Relaxed structures: R-3m Bi(01-12) on P63/mmc Hf(0001)

6 cells of Bi(01-12) on 15 of Hf(0001), with [01-1-1] along [11-20]; the film is strained by +1.6% and −0.4% in the plane and +0.0% along its normal. The learned potential PET-MAD placed the film on the substrate, for up to three pairs of terminations. DFT then relaxed up to 6 Å on each side of the interface, with the rest of the substrate held and the rest of the film rigid, and the same atoms of each slab alone.

The strained slab of R-3m Bi(01-12) alone (Bi48), relaxed in r2SCAN+rVV10:
48
Lattice="-9.5482 0 0 4.7741 -13.7816 0 0 0 23.04" pbc="T T F"
Bi -1.956 -12.722 6.768
Bi 2.819 -12.722 6.768
Bi -3.953 -10.432 6.767
Bi 0.821 -10.432 6.768
Bi -6.729 -8.129 6.768
Bi -1.955 -8.128 6.768
Bi -3.952 -5.838 6.768
Bi 0.821 -5.838 6.767
Bi -6.729 -3.535 6.768
Bi -1.956 -3.534 6.768
Bi -8.727 -1.244 6.767
Bi -3.953 -1.244 6.768
Bi -1.589 -12.729 9.817
Bi 3.184 -12.729 9.817
Bi -4.328 -10.424 9.825
Bi 0.446 -10.423 9.826
Bi -6.364 -8.136 9.817
Bi -1.59 -8.134 9.817
Bi -4.329 -5.83 9.826
Bi 0.446 -5.829 9.826
Bi -6.364 -3.542 9.818
Bi -1.59 -3.541 9.817
Bi -9.102 -1.236 9.825
Bi -4.328 -1.236 9.826
Bi -2.037 -12.719 13.247
Bi 2.737 -12.719 13.247
Bi -2.037 -8.125 13.247
Bi 2.737 -8.125 13.247
Bi -6.811 -3.531 13.247
Bi -2.037 -3.531 13.247
Bi -4.076 -10.42 13.25
Bi 0.698 -10.42 13.25
Bi -4.076 -5.826 13.25
Bi 0.698 -5.826 13.25
Bi -8.85 -1.232 13.25
Bi -4.076 -1.232 13.25
Bi -1.732 -12.701 16.296
Bi 3.042 -12.701 16.296
Bi -4.499 -10.405 16.315
Bi 0.275 -10.405 16.315
Bi -6.506 -8.107 16.296
Bi -1.732 -8.107 16.296
Bi -4.499 -5.812 16.315
Bi 0.275 -5.812 16.315
Bi -6.506 -3.514 16.296
Bi -1.732 -3.514 16.296
Bi -4.499 -1.218 16.315
Bi 0.275 -1.218 16.315
